Relaxed structures: Fm-3m Ca(111) on P63mc ZnO(10-10)

8 cells of Ca(111) on 6 of ZnO(10-10), with [1-21] along [1-210]; the film is strained by −0.7% and −5.0% in the plane and +0.5% along its normal. The learned potential PET-MAD placed the film on the substrate, for up to three pairs of terminations. DFT then relaxed up to 6 Å on each side of the interface, with the rest of the substrate held and the rest of the film rigid, and the same atoms of each slab alone.

The interface (Ca32O96Zn96), relaxed in r2SCAN+rVV10:
224
Lattice="6.4641 0 0 0 15.6056 0 0 0 46.08" pbc="T T F"
O 1.613 3.217 6.886
O 4.845 3.217 6.886
O 1.613 8.418 6.886
O 4.845 8.418 6.886
O 1.613 13.62 6.886
O 4.845 13.62 6.886
Zn 1.609 5.027 7.21
Zn 4.841 5.027 7.21
Zn 1.609 10.229 7.21
Zn 4.841 10.229 7.21
Zn 1.609 15.431 7.21
Zn 4.841 15.431 7.21
Zn 3.229 2.608 7.688
Zn 6.461 2.608 7.688
Zn 3.229 7.809 7.688
Zn 6.461 7.809 7.688
Zn 3.229 13.011 7.688
Zn 6.461 13.011 7.688
O 3.225 0.644 7.815
O 6.457 0.644 7.815
O 3.225 5.846 7.815
O 6.457 5.846 7.815
O 3.225 11.047 7.815
O 6.457 11.047 7.815
O 3.231 3.235 9.644
O 6.463 3.235 9.644
O 3.231 8.436 9.644
O 6.463 8.436 9.644
O 3.231 13.638 9.644
O 6.463 13.638 9.644
Zn 3.231 5.194 9.717
Zn 6.463 5.194 9.717
Zn 3.231 10.396 9.717
Zn 6.463 10.396 9.717
Zn 3.231 15.598 9.717
Zn 6.463 15.598 9.717
O 1.615 0.644 10.594
O 4.847 0.644 10.594
Zn 1.615 2.624 10.562
Zn 4.847 2.624 10.562
O 1.615 5.846 10.594
O 4.847 5.846 10.594
Zn 1.615 7.826 10.562
Zn 4.847 7.826 10.562
O 1.615 11.048 10.594
O 4.847 11.048 10.594
Zn 1.615 13.028 10.562
Zn 4.847 13.028 10.562
Zn 1.616 0.002 12.448
Zn 4.848 0.002 12.448
O 1.616 3.228 12.448
O 4.848 3.228 12.448
Zn 1.616 5.204 12.448
Zn 4.848 5.204 12.448
O 1.616 8.43 12.448
O 4.848 8.43 12.448
Zn 1.616 10.406 12.448
Zn 4.848 10.406 12.448
O 1.616 13.632 12.448
O 4.848 13.632 12.448
O 0 0.627 13.381
O 3.232 0.627 13.381
Zn 0 2.603 13.381
Zn 3.232 2.603 13.381
O 0 5.829 13.381
O 3.232 5.829 13.381
Zn 0 7.805 13.381
Zn 3.232 7.805 13.381
O 0 11.031 13.381
O 3.232 11.031 13.381
Zn 0 13.007 13.381
Zn 3.232 13.007 13.381
Zn 0 0.002 15.247
Zn 3.232 0.002 15.247
O 0 3.228 15.247
O 3.232 3.228 15.247
Zn 0 5.204 15.247
Zn 3.232 5.204 15.247
O 0 8.43 15.247
O 3.232 8.43 15.247
Zn 0 10.406 15.247
Zn 3.232 10.406 15.247
O 0 13.632 15.247
O 3.232 13.632 15.247
O 1.616 0.627 16.18
O 4.848 0.627 16.18
Zn 1.616 2.603 16.18
Zn 4.848 2.603 16.18
O 1.616 5.829 16.18
O 4.848 5.829 16.18
Zn 1.616 7.805 16.18
Zn 4.848 7.805 16.18
O 1.616 11.031 16.18
O 4.848 11.031 16.18
Zn 1.616 13.007 16.18
Zn 4.848 13.007 16.18
Zn 1.616 0.002 18.046
Zn 4.848 0.002 18.046
O 1.616 3.228 18.046
O 4.848 3.228 18.046
Zn 1.616 5.204 18.046
Zn 4.848 5.204 18.046
O 1.616 8.43 18.046
O 4.848 8.43 18.046
Zn 1.616 10.406 18.046
Zn 4.848 10.406 18.046
O 1.616 13.632 18.046
O 4.848 13.632 18.046
O 0 0.627 18.979
O 3.232 0.627 18.979
Zn 0 2.603 18.979
Zn 3.232 2.603 18.979
O 0 5.829 18.979
O 3.232 5.829 18.979
Zn 0 7.805 18.979
Zn 3.232 7.805 18.979
O 0 11.031 18.979
O 3.232 11.031 18.979
Zn 0 13.007 18.979
Zn 3.232 13.007 18.979
Zn 0 0.002 20.845
Zn 3.232 0.002 20.845
O 0 3.228 20.845
O 3.232 3.228 20.845
Zn 0 5.204 20.845
Zn 3.232 5.204 20.845
O 0 8.43 20.845
O 3.232 8.43 20.845
Zn 0 10.406 20.845
Zn 3.232 10.406 20.845
O 0 13.632 20.845
O 3.232 13.632 20.845
O 1.616 0.627 21.778
O 4.848 0.627 21.778
Zn 1.616 2.603 21.778
Zn 4.848 2.603 21.778
O 1.616 5.829 21.778
O 4.848 5.829 21.778
Zn 1.616 7.805 21.778
Zn 4.848 7.805 21.778
O 1.616 11.031 21.778
O 4.848 11.031 21.778
Zn 1.616 13.007 21.778
Zn 4.848 13.007 21.778
Zn 1.607 5.159 23.611
Zn 4.853 5.16 23.611
O 1.619 8.428 23.65
O 4.841 8.428 23.65
Zn 1.653 10.403 23.612
Zn 4.809 10.403 23.612
Zn 1.591 15.584 23.619
Zn 4.869 15.584 23.619
O 1.574 3.196 23.664
O 4.882 3.197 23.662
O 1.643 13.612 23.665
O 4.815 13.612 23.666
O 3.23 0.614 24.519
Zn 3.229 2.593 24.532
O 6.462 5.872 24.539
Zn 3.23 7.705 24.497
O 6.463 11.007 24.498
Zn 6.462 12.994 24.527
O 6.462 0.569 24.644
O 3.23 5.739 24.592
Zn 6.462 7.851 24.58
O 3.231 11.049 24.61
Zn 6.459 2.552 24.682
Zn 3.228 13.045 24.717
Zn 3.227 0.053 26.331
Zn 6.46 5.194 26.309
Zn 6.462 10.46 26.305
O 3.223 3.119 26.41
Zn 3.228 5.076 26.428
O 3.228 8.287 26.362
Zn 3.229 10.249 26.356
O 6.456 13.437 26.427
Zn 6.458 15.418 26.448
O 6.45 3.244 26.539
O 6.46 8.436 26.506
O 3.22 13.639 26.621
Zn 1.633 7.774 27.41
Zn 4.822 7.775 27.407
O 1.611 0.473 27.525
O 4.837 0.469 27.524
O 1.617 5.741 27.525
O 4.838 5.745 27.523
O 4.853 10.746 27.5
O 1.607 10.75 27.494
Zn 1.681 2.658 27.601
Zn 4.749 2.662 27.623
Zn 1.504 12.92 27.649
Zn 4.931 12.927 27.627
Ca 3.216 14.922 28.942
Ca 6.454 4.814 29.037
Ca 6.461 9.725 28.994
Ca 3.228 10.94 29.137
Ca 6.447 0.887 29.152
Ca 3.225 6.151 29.229
Ca 3.165 2.762 30.243
Ca 6.411 13.056 30.295
Ca 5.854 6.955 32.421
Ca 2.607 8.921 32.413
Ca 5.911 3.115 32.681
Ca 2.704 12.786 32.702
Ca 2.505 0.935 33.042
Ca 2.62 5.069 32.996
Ca 5.855 10.772 32.982
Ca 5.744 14.949 33.057
Ca 4.876 1.109 36.068
Ca 1.644 3.06 36.068
Ca 4.876 5.01 36.068
Ca 1.644 6.961 36.068
Ca 4.876 8.912 36.068
Ca 1.644 10.862 36.068
Ca 4.876 12.813 36.068
Ca 1.644 14.764 36.068
Ca 0.706 1.11 39.214
Ca 3.938 3.061 39.214
Ca 0.706 5.011 39.214
Ca 3.938 6.962 39.214
Ca 0.706 8.913 39.214
Ca 3.938 10.863 39.214
Ca 0.706 12.814 39.214
Ca 3.938 14.765 39.214

The strained slab of Fm-3m Ca(111) alone (Ca32), relaxed in r2SCAN+rVV10:
32
Lattice="6.4641 0 0 0 15.6056 0 0 0 23.04" pbc="T T F"
Ca 0.247 1.114 6.763
Ca 3.478 3.065 6.772
Ca 0.247 5.017 6.764
Ca 3.479 6.965 6.769
Ca 0.246 8.918 6.768
Ca 3.478 10.866 6.764
Ca 0.248 12.819 6.767
Ca 3.481 14.768 6.776
Ca 2.55 1.113 9.923
Ca 5.781 3.062 9.919
Ca 2.546 5.015 9.925
Ca 5.781 6.967 9.922
Ca 2.55 8.919 9.921
Ca 5.782 10.87 9.921
Ca 2.549 12.818 9.924
Ca 5.78 14.771 9.924
Ca 4.835 1.108 13.131
Ca 1.603 3.059 13.131
Ca 4.835 5.01 13.131
Ca 1.603 6.96 13.131
Ca 4.835 8.911 13.131
Ca 1.603 10.862 13.131
Ca 4.835 12.812 13.131
Ca 1.603 14.763 13.131
Ca 0.666 1.109 16.276
Ca 3.898 3.06 16.276
Ca 0.666 5.011 16.276
Ca 3.898 6.961 16.276
Ca 0.666 8.912 16.276
Ca 3.898 10.863 16.276
Ca 0.666 12.813 16.276
Ca 3.898 14.764 16.276
